Relaxed point defects in BaTi2O20Al6Mg6 (R-3)

Each is one defect in a periodic cell, named by the atoms that it adds and removes. Nearby atoms may have rearranged, and its site needn't be the most stable one. Unless it was free, the lattice is the bulk crystal's, which may come from another functional.

One O vacancy (Al24Ba4Mg24O79Ti8), relaxed in r2SCAN+U:
139
Lattice="-7.6171 -4.3978 6.9211 0 8.7955 6.9211 -15.2343 8.7955 6.9211" pbc="T T T"
O -3.811 2.197 2.146
O -1.735 0.351 2.228
Mg -3.22 0.543 3.807
Mg -5.54 2.523 3.806
Mg -2.656 3.553 3.816
O -5.4 -1.647 4.688
O -4.977 0.871 4.696
O -7.307 2.749 4.688
O -4.379 3.879 4.693
O -9.215 4.947 4.69
O -1.609 4.997 4.654
O -6.351 5.497 4.691
Ti -7.619 4.398 5.478
Al -5.957 -0.186 5.802
Al -8.288 1.543 5.806
Al -4.804 5.258 5.803
Al -9.76 6.404 5.804
Al -2.136 6.403 5.798
O -6.99 -1.395 6.909
O -9.147 0.162 6.909
O -6.719 1.25 6.914
Ba -11.432 2.176 6.938
Ba -3.794 2.207 6.908
O -8.519 3.153 6.937
O -6.091 4.238 6.935
O -10.796 5.187 6.911
O -3.184 5.194 6.909
O -8.249 5.801 6.929
O -12.961 6.754 6.899
O -5.341 6.754 6.912
O -10.53 7.836 6.908
O -2.913 7.843 6.912
Ba -0.013 8.796 6.924
Al -10.432 -0.859 8.041
Al -6.953 2.866 8.049
Al -9.277 4.588 8.041
Al -14.248 5.745 8.022
Al -6.618 5.745 8.038
Al -10.761 9.463 8.038
Al -3.146 9.456 8.039
Ti -7.622 0.003 8.362
Ti -11.424 6.603 8.374
Ti -3.806 6.595 8.363
O -10.867 0.53 9.132
O -13.155 2.549 9.144
O -10.257 3.531 9.148
O -15.224 4.401 9.066
O -7.618 4.405 9.065
O -12.695 5.505 9.149
O -14.666 7.121 9.143
O -7.051 7.123 9.144
O -9.356 9.146 9.149
O -14.064 10.125 9.134
O -6.451 10.122 9.147
O -11.428 11.004 9.072
O -8.893 -1.094 9.151
O -7.927 1.651 9.167
O -5.55 2.537 9.17
O -5.082 5.498 9.156
O -9.838 6.049 9.153
O -4.122 8.245 9.156
O -11.743 8.252 9.154
Mg -12.574 0.861 10.035
Mg -9.699 1.878 10.035
Mg -12.011 3.864 10.036
Mg -16.379 7.459 10.032
Mg -8.759 7.462 10.036
Mg -13.508 8.474 10.033
Mg -5.883 8.471 10.032
Mg -15.817 10.463 10.033
Mg -8.203 10.458 10.035
Mg -14.645 2.741 10.728
Mg -16.972 4.722 10.728
Mg -9.345 4.727 10.729
Mg -14.093 5.737 10.719
Mg -6.476 5.729 10.726
Mg -10.838 9.334 10.73
Mg -13.165 11.305 10.714
Mg -10.294 12.337 10.721
Mg -7.029 2.698 10.764
O -16.408 3.066 11.611
O -8.775 3.093 11.629
O -13.502 4.057 11.617
O -18.736 4.944 11.609
O -11.11 4.95 11.606
O -15.804 6.068 11.615
O -8.183 6.082 11.614
O -13.011 7.148 11.604
O -17.774 7.693 11.608
O -10.155 7.696 11.608
O -12.588 9.665 11.616
O -17.313 10.654 11.625
O -9.706 10.662 11.624
O -14.902 11.5 11.584
O -12.06 12.727 11.578
O -11.435 2.211 11.695
O -15.233 8.782 11.692
O -7.623 8.804 11.694
Ti -19.046 6.599 12.396
Ti -11.427 6.597 12.397
Ti -15.26 13.161 12.385
Al -19.713 3.736 12.726
Al -12.091 3.735 12.723
Al -16.228 7.45 12.72
Al -8.618 7.456 12.724
Al -13.571 8.6 12.721
Al -15.886 10.337 12.716
Al -12.399 14.035 12.78
Ba -15.23 4.402 13.841
O -14.604 7.386 13.831
O -16.756 8.947 13.828
O -14.325 10.03 13.833
O -13.674 13.047 13.84
O -19.942 5.354 13.853
O -12.327 5.352 13.852
O -17.516 6.436 13.852
O -9.898 6.44 13.852
O -19.67 7.999 13.851
O -12.054 7.996 13.85
O -16.125 11.929 13.882
O -15.869 14.613 13.857
Al -20.707 6.792 14.953
Al -13.09 6.786 14.959
Al -18.034 7.941 14.951
Al -14.565 11.658 14.958
Al -16.889 13.386 14.956
Ti -15.23 8.793 15.283
O -16.505 7.696 16.075
O -13.646 8.24 16.076
O -21.268 8.256 16.076
O -18.456 9.324 16.054
O -15.534 10.439 16.084
O -17.874 12.325 16.07
O -17.458 14.839 16.078
Mg -20.149 9.654 16.931
Mg -17.294 10.674 16.947
Mg -19.629 12.656 16.957
O -21.125 12.834 18.542
O -19.067 10.989 18.618
